Relaxed structures from a DFT study of these cases:
- a Si dangling bond (backed by three C) with added H near the interface of SiO2 on 4H-SiC(1-100)
- a Si dangling bond (backed by three C) near the interface of SiO2 on 4H-SiC(1-100)

They can include metastable forms and reference structures, such as a clean host or a free molecule. Learned potentials proposed many of the starting structures, and made any amorphous part.

A periodic cell (C80H4O69Si112, charge +1, net moment 1 μB), relaxed in HSE06:
265
Lattice="12.3112 0 0 0 10.0772 0 -0.1149 0.7693 25.09" pbc="T T T"
Si 10.725 4.779 0.092
Si 7.603 5.163 0.179
Si 4.523 5.293 0.172
C 7.777 7.065 0.198
C 1.51 7.201 0.24
C 4.606 7.207 0.16
H 3.039 10.053 0.18
Si 1.494 5.314 0.291
C 10.736 7.326 0.39
Si 6.086 2.704 1.138
Si 3.03 2.807 1.124
C 6.067 4.59 1.051
C 9.168 4.555 1.069
C 12.264 4.587 1.092
Si 3.07 7.785 1.143
Si 6.159 7.79 1.052
Si 9.165 2.688 1.235
Si 12.302 2.655 1.155
C 3.029 4.698 1.18
Si 0.033 7.816 1.192
Si 9.156 7.831 1.227
C 3.043 9.654 1.203
C 6.165 9.672 1.166
C 9.172 9.699 1.218
C 12.247 9.679 1.219
Si 4.591 0.222 2.032
C 1.529 2.122 2.03
C 4.548 2.12 2.004
Si 1.511 0.228 2.062
Si 7.644 0.223 2.115
Si 10.724 0.213 2.117
C 7.619 2.113 2.075
C 10.742 2.106 2.064
C 6.153 7.137 2.845
Si 6.109 5.238 2.873
Si 9.197 5.243 2.885
Si 12.262 5.238 2.91
Si 3.043 5.275 2.945
C 9.207 7.138 2.946
C 12.29 7.134 2.932
C 3.057 7.161 2.92
Si 1.509 2.736 3.818
Si 4.569 2.732 3.799
Si 7.649 2.734 3.835
Si 10.741 2.729 3.833
C 1.494 4.625 3.809
C 4.583 4.622 3.796
C 7.656 4.621 3.774
C 10.727 4.617 3.79
Si 1.52 7.772 3.831
Si 4.606 7.774 3.787
Si 7.658 7.758 3.82
Si 10.75 7.761 3.838
C 1.503 9.661 3.827
C 4.595 9.663 3.807
C 7.663 9.647 3.855
C 10.736 9.647 3.86
Si 3.049 0.207 4.706
Si 6.12 0.21 4.718
Si 9.2 0.205 4.741
Si 12.281 0.209 4.729
C 3.04 2.105 4.692
C 6.11 2.104 4.686
C 9.199 2.103 4.708
C 12.279 2.106 4.701
Si 1.496 5.248 5.602
Si 4.586 5.247 5.578
Si 7.662 5.247 5.574
Si 10.735 5.246 5.585
C 1.509 7.141 5.602
C 4.598 7.143 5.566
C 7.666 7.137 5.585
C 10.746 7.136 5.599
C 6.121 4.611 6.449
Si 3.038 2.724 6.468
Si 6.121 2.723 6.458
Si 9.207 2.724 6.489
Si 12.272 2.726 6.481
C 3.045 4.615 6.477
C 9.204 4.614 6.466
C 12.263 4.615 6.482
Si 3.058 7.76 6.482
Si 6.131 7.763 6.474
Si 9.206 7.762 6.489
Si 12.278 7.761 6.502
C 3.045 9.649 6.476
C 12.278 9.649 6.494
C 6.128 9.65 6.48
C 9.211 9.65 6.501
C 1.492 2.096 7.347
C 4.584 2.095 7.317
C 7.662 2.097 7.344
C 10.747 2.105 7.387
Si 1.504 10.279 7.375
Si 4.586 10.277 7.356
Si 7.669 10.28 7.372
Si 10.749 10.283 7.397
Si 6.121 5.24 8.225
C 6.143 7.131 8.236
Si 3.048 5.237 8.273
Si 9.207 5.243 8.254
Si 12.257 5.24 8.274
C 3.059 7.131 8.262
C 9.209 7.136 8.258
C 12.27 7.133 8.279
Si 1.483 2.709 9.121
Si 4.59 2.718 9.073
Si 7.661 2.721 9.116
C 1.484 4.6 9.136
C 7.654 4.608 9.083
Si 4.621 7.744 9.139
Si 1.51 7.755 9.15
Si 7.673 7.761 9.147
C 1.498 9.641 9.149
C 4.594 9.628 9.115
C 7.68 9.647 9.138
Si 10.749 2.725 9.181
C 4.604 4.607 9.151
C 10.724 4.617 9.199
Si 10.728 7.761 9.18
C 10.755 9.65 9.171
C 3.049 2.057 9.899
C 6.106 2.081 9.945
C 9.193 2.091 10.01
Si 3.058 10.237 10.003
Si 6.127 10.275 9.988
Si 9.215 10.286 10.043
C -0.018 2.106 10.098
Si -0.025 10.279 10.084
Si 7.645 5.244 10.834
Si 1.477 5.242 10.909
C 1.514 7.133 10.924
C 4.666 7.123 10.921
C 7.679 7.143 10.928
Si 4.645 5.229 10.969
Si 10.713 5.265 11.011
C 10.706 7.159 10.983
Si 3.032 2.706 11.599
Si 6.065 2.684 11.7
C 3.031 4.594 11.727
Si 9.207 2.693 11.785
C 6.204 4.558 11.84
C 9.115 4.572 11.772
Si 3.109 7.702 11.763
Si -0.036 7.764 11.806
Si 6.176 7.814 11.829
C 3.074 9.575 11.78
C 6.138 9.687 11.752
C 9.22 9.705 11.831
Si -0.016 2.756 11.916
C -0.051 4.651 11.915
Si 9.171 7.829 11.868
C -0.019 9.629 11.881
C 1.612 2.056 12.642
C 4.511 2.099 12.575
C 7.6 2.13 12.623
Si 4.591 10.288 12.638
C 10.733 2.091 12.706
Si 1.573 10.227 12.682
Si 7.647 10.341 12.664
Si 10.762 10.296 12.79
O 8.689 4.954 13.123
O 3.28 6.927 13.212
O 12.215 7.092 13.302
Si 2.984 5.339 13.434
Si 7.15 4.455 13.504
O 6.392 7.516 13.458
O 8.973 7.577 13.499
Si 0.073 5.499 13.608
H 10.666 2.486 13.728
O 2.117 2.534 13.921
O 7.311 2.845 13.858
H 4.63 9.835 14.042
Si 3.757 2.782 14.11
O 1.559 5.256 14.175
O 1.752 9.72 14.212
O 7.611 9.737 14.18
O 3.993 4.406 14.31
Si 7.664 8.112 14.333
O 10.826 9.822 14.362
O 11.396 5.048 14.806
O 6.63 5.121 14.845
O 4.188 2.076 15.471
Si 1.791 8.99 15.649
O 2.826 7.735 15.733
O 7.682 7.843 15.933
O 0.268 8.504 15.93
Si 11.217 9.386 15.877
Si 11.353 4.64 16.37
Si 6.113 5.138 16.371
O 11.036 3.057 16.487
O 5.09 6.391 16.485
O 10.011 8.63 16.615
O 11.55 0.583 16.792
Si 3.999 7.509 16.838
O 2.305 10.076 16.751
Si 4.207 2.812 16.91
O 5.49 3.764 16.948
O 2.959 3.817 17.111
O 0.466 4.896 17.133
O 10.143 5.395 17.107
O 4.645 8.998 17.118
O 7.44 5.23 17.239
Si 8.562 8.31 17.249
Si 11.709 1.987 17.492
Si 3.606 10.125 17.725
O 0.93 2.404 17.778
Si 1.54 3.903 17.849
O 4.203 1.542 17.922
Si 8.806 5.479 18.005
O 7.916 9.597 18.049
O 3.241 7.094 18.218
O 8.698 7.087 18.338
O 11.023 2.013 18.955
O 8.863 4.316 19.16
O 3.198 9.575 19.2
O 1.816 4.342 19.38
Si 3.333 7.996 19.557
Si 8.025 10.133 19.597
O 7.905 1.717 19.819
O 9.514 9.642 20.002
O 4.796 7.721 20.17
Si 8.553 3.189 20.313
O 11.771 8.156 20.357
Si 11.285 2.127 20.547
O 2.122 7.588 20.521
O 6.956 9.275 20.513
Si 1.216 4.321 20.872
Si 10.776 9.314 20.925
O 0.197 3.074 20.997
O 9.91 2.776 21.102
O 0.411 5.721 21.102
Si 0.653 7.321 21.101
Si 6.075 8.017 21.087
O 11.558 10.714 21.139
O 6.91 6.626 21.245
O 7.726 4.089 21.431
O 2.442 4.12 21.95
Si 7.734 5.552 22.133
O 9.223 6.274 22.289
O 10.151 8.763 22.331
O 0.606 7.891 22.617
O 5.495 8.292 22.566
Si 9.416 7.626 23.129
O 2.942 8.984 23.113
Si 2.754 4.512 23.484
Si 4.477 8.931 23.619
O 7.298 5.466 23.704
Si 1.425 8.805 23.651
O 0.753 10.299 23.704
O 4.981 10.489 23.732
O 4.1 5.426 23.755
O 10.488 0.841 23.948
O 7.647 0.874 23.878
O 1.477 5.446 23.886
O 8.123 8.205 23.928
H 10.65 4.738 23.962
O 10.523 7.152 24.412
Si 11.986 1.046 24.588
Si 6.169 1.124 24.562
Si 9.056 1.202 24.628
O 2.856 3.28 24.572
O -0.091 2.662 24.765
O 5.966 2.732 24.75
O 9.057 2.821 24.822

A periodic cell (C80H4O69Si112, charge +2), relaxed in HSE06:
265
Lattice="12.3112 0 0 0 10.0772 0 -0.1149 0.7693 25.09" pbc="T T T"
Si 10.739 4.761 0.114
Si 7.595 5.165 0.173
Si 4.522 5.291 0.168
C 7.768 7.073 0.201
C 1.505 7.199 0.238
C 4.602 7.205 0.155
H 3.038 10.052 0.176
Si 1.503 5.308 0.289
C 10.726 7.333 0.423
Si 6.082 2.707 1.134
Si 3.032 2.804 1.118
C 6.068 4.593 1.051
C 9.173 4.561 1.06
C 12.271 4.586 1.101
Si 3.074 7.783 1.142
Si 6.143 7.793 1.054
Si 12.302 2.645 1.159
Si 9.166 2.687 1.232
C 3.031 4.696 1.181
Si 0.069 7.818 1.222
Si 9.11 7.865 1.242
C 3.042 9.651 1.199
C 6.161 9.674 1.161
C 9.168 9.719 1.212
C 12.232 9.677 1.21
Si 4.588 0.224 2.032
C 1.528 2.117 2.027
C 4.546 2.12 2.002
Si 1.518 0.223 2.064
Si 7.631 0.231 2.116
Si 10.718 0.216 2.123
C 7.619 2.119 2.068
C 10.741 2.107 2.066
C 6.153 7.137 2.842
Si 6.108 5.237 2.874
Si 9.199 5.233 2.889
Si 12.266 5.225 2.925
Si 3.046 5.271 2.946
C 9.224 7.133 2.936
C 12.286 7.124 2.943
C 3.058 7.159 2.917
Si 1.51 2.731 3.822
Si 4.569 2.731 3.8
Si 7.649 2.733 3.836
Si 10.74 2.725 3.842
C 1.497 4.62 3.81
C 4.585 4.621 3.796
C 7.658 4.621 3.771
C 10.727 4.614 3.791
Si 1.532 7.772 3.838
Si 4.605 7.775 3.79
Si 7.649 7.763 3.82
C 7.663 9.647 3.85
C 1.501 9.658 3.824
C 4.595 9.662 3.804
Si 10.752 7.765 3.851
C 10.735 9.646 3.859
Si 3.051 0.207 4.709
Si 6.118 0.21 4.72
Si 9.198 0.205 4.746
Si 12.282 0.207 4.735
C 3.041 2.102 4.69
C 6.111 2.103 4.683
C 9.198 2.101 4.707
C 12.279 2.103 4.701
Si 1.499 5.242 5.608
Si 4.587 5.244 5.581
Si 7.664 5.243 5.577
Si 10.736 5.243 5.593
C 1.509 7.136 5.6
C 4.599 7.141 5.564
C 7.673 7.134 5.576
C 10.747 7.133 5.6
C 6.123 4.609 6.447
Si 3.039 2.722 6.471
Si 6.123 2.721 6.46
Si 9.207 2.722 6.494
Si 12.273 2.723 6.487
C 3.047 4.613 6.476
C 9.204 4.611 6.466
C 12.264 4.612 6.482
Si 3.061 7.759 6.485
Si 6.131 7.764 6.474
Si 9.207 7.762 6.494
Si 12.28 7.76 6.507
C 3.045 9.647 6.475
C 6.129 9.649 6.477
C 9.211 9.648 6.5
C 12.279 9.646 6.494
C 1.494 2.094 7.347
C 4.585 2.093 7.315
C 7.662 2.095 7.343
C 10.747 2.102 7.386
Si 1.505 10.277 7.38
Si 4.587 10.275 7.358
Si 7.669 10.279 7.376
Si 10.749 10.281 7.401
Si 6.122 5.237 8.227
C 6.146 7.129 8.231
Si 3.05 5.235 8.276
Si 9.208 5.241 8.258
Si 12.258 5.238 8.279
C 3.06 7.129 8.26
C 9.21 7.133 8.257
C 12.271 7.13 8.279
Si 1.484 2.707 9.124
Si 4.591 2.716 9.075
Si 7.662 2.719 9.12
C 1.486 4.598 9.136
C 7.655 4.606 9.083
Si 4.622 7.744 9.14
C 1.5 9.639 9.149
C 4.596 9.626 9.114
C 7.681 9.645 9.137
Si 10.75 2.723 9.184
C 4.606 4.605 9.15
C 10.725 4.615 9.199
Si 1.511 7.753 9.153
Si 7.674 7.76 9.15
Si 10.729 7.759 9.184
C 10.756 9.648 9.17
C 3.05 2.055 9.899
C 6.108 2.079 9.945
C 9.194 2.089 10.01
Si 3.059 10.236 10.006
Si 6.128 10.274 9.991
Si 9.216 10.284 10.047
C -0.017 2.104 10.098
Si -0.024 10.277 10.087
Si 7.646 5.243 10.836
Si 1.479 5.24 10.912
C 1.515 7.131 10.923
C 4.668 7.121 10.917
C 7.68 7.141 10.926
Si 4.646 5.227 10.971
Si 10.714 5.263 11.013
C 10.707 7.156 10.982
Si 3.034 2.705 11.601
Si 6.064 2.683 11.702
C 3.032 4.592 11.727
Si 9.209 2.69 11.787
C 6.205 4.555 11.84
C 9.116 4.569 11.774
Si 3.11 7.701 11.765
Si -0.035 7.762 11.808
Si 6.177 7.812 11.83
C 3.076 9.573 11.78
C 6.139 9.685 11.752
C 9.222 9.703 11.831
Si -0.015 2.754 11.918
C -0.049 4.649 11.916
Si 9.172 7.827 11.87
C -0.018 9.627 11.881
C 1.615 2.053 12.645
C 4.512 2.097 12.575
C 7.601 2.127 12.626
Si 4.592 10.285 12.641
C 10.734 2.088 12.707
Si 1.574 10.223 12.687
Si 7.648 10.338 12.668
Si 10.763 10.293 12.794
O 8.69 4.952 13.123
O 3.284 6.925 13.21
O 12.216 7.091 13.301
Si 2.986 5.337 13.437
Si 7.151 4.454 13.508
O 6.393 7.511 13.456
O 8.972 7.573 13.498
Si 0.073 5.498 13.612
H 10.668 2.484 13.73
O 2.119 2.532 13.921
O 7.313 2.842 13.857
H 4.632 9.83 14.044
Si 3.759 2.779 14.114
O 1.56 5.254 14.174
O 1.754 9.714 14.213
O 7.611 9.731 14.18
O 3.995 4.403 14.31
Si 7.663 8.106 14.335
O 10.826 9.819 14.363
O 11.393 5.048 14.804
O 6.629 5.119 14.847
O 4.191 2.071 15.472
O 2.824 7.729 15.735
Si 1.79 8.985 15.653
O 7.68 7.837 15.933
O 0.266 8.5 15.931
Si 11.216 9.383 15.88
Si 11.353 4.641 16.369
Si 6.113 5.134 16.375
O 11.034 3.058 16.485
O 5.089 6.385 16.488
O 10.007 8.63 16.616
O 11.548 0.582 16.794
Si 3.997 7.502 16.84
O 2.304 10.071 16.753
Si 4.209 2.806 16.913
O 5.493 3.758 16.95
O 2.96 3.811 17.109
O 0.467 4.896 17.128
O 10.146 5.397 17.11
O 4.643 8.992 17.123
O 7.442 5.226 17.24
Si 8.559 8.309 17.247
Si 11.707 1.987 17.489
Si 3.606 10.121 17.726
O 0.927 2.404 17.782
Si 1.541 3.901 17.843
O 4.204 1.537 17.924
Si 8.806 5.481 18.003
O 7.908 9.597 18.044
O 3.239 7.087 18.222
O 8.695 7.088 18.34
O 11.017 2.015 18.953
O 8.864 4.324 19.168
O 3.199 9.571 19.203
O 1.813 4.345 19.375
Si 3.333 7.993 19.556
Si 8.021 10.139 19.586
O 7.904 1.721 19.817
O 9.512 9.646 19.991
O 4.795 7.716 20.178
Si 8.555 3.19 20.308
O 11.768 8.155 20.358
Si 11.284 2.132 20.541
O 2.123 7.59 20.53
O 6.958 9.281 20.516
Si 1.214 4.32 20.863
Si 10.776 9.322 20.904
O 0.194 3.075 21.001
O 9.908 2.774 21.106
O 0.409 5.72 21.106
Si 0.652 7.318 21.096
Si 6.077 8.024 21.08
O 11.556 10.717 21.14
O 6.932 6.642 21.25
O 7.731 4.089 21.439
O 2.439 4.12 21.945
Si 7.729 5.549 22.131
O 9.224 6.274 22.332
O 10.138 8.775 22.319
O 0.595 7.887 22.619
O 5.505 8.292 22.568
Si 9.371 7.662 23.104
O 2.941 8.979 23.112
Si 2.753 4.508 23.475
Si 1.424 8.803 23.639
Si 4.479 8.931 23.609
O 7.282 5.473 23.704
O 0.754 10.298 23.705
O 4.975 10.491 23.73
O 4.098 5.423 23.755
O 7.643 0.888 23.875
H 10.672 4.867 23.899
O 1.475 5.442 23.888
O 8.113 8.241 23.942
O 10.483 0.815 23.953
O 10.543 7.266 24.453
Si 11.985 1.049 24.574
Si 6.16 1.13 24.555
Si 9.052 1.216 24.614
O 2.851 3.277 24.569
O 5.963 2.738 24.747
O -0.108 2.665 24.763
O 9.08 2.834 24.811
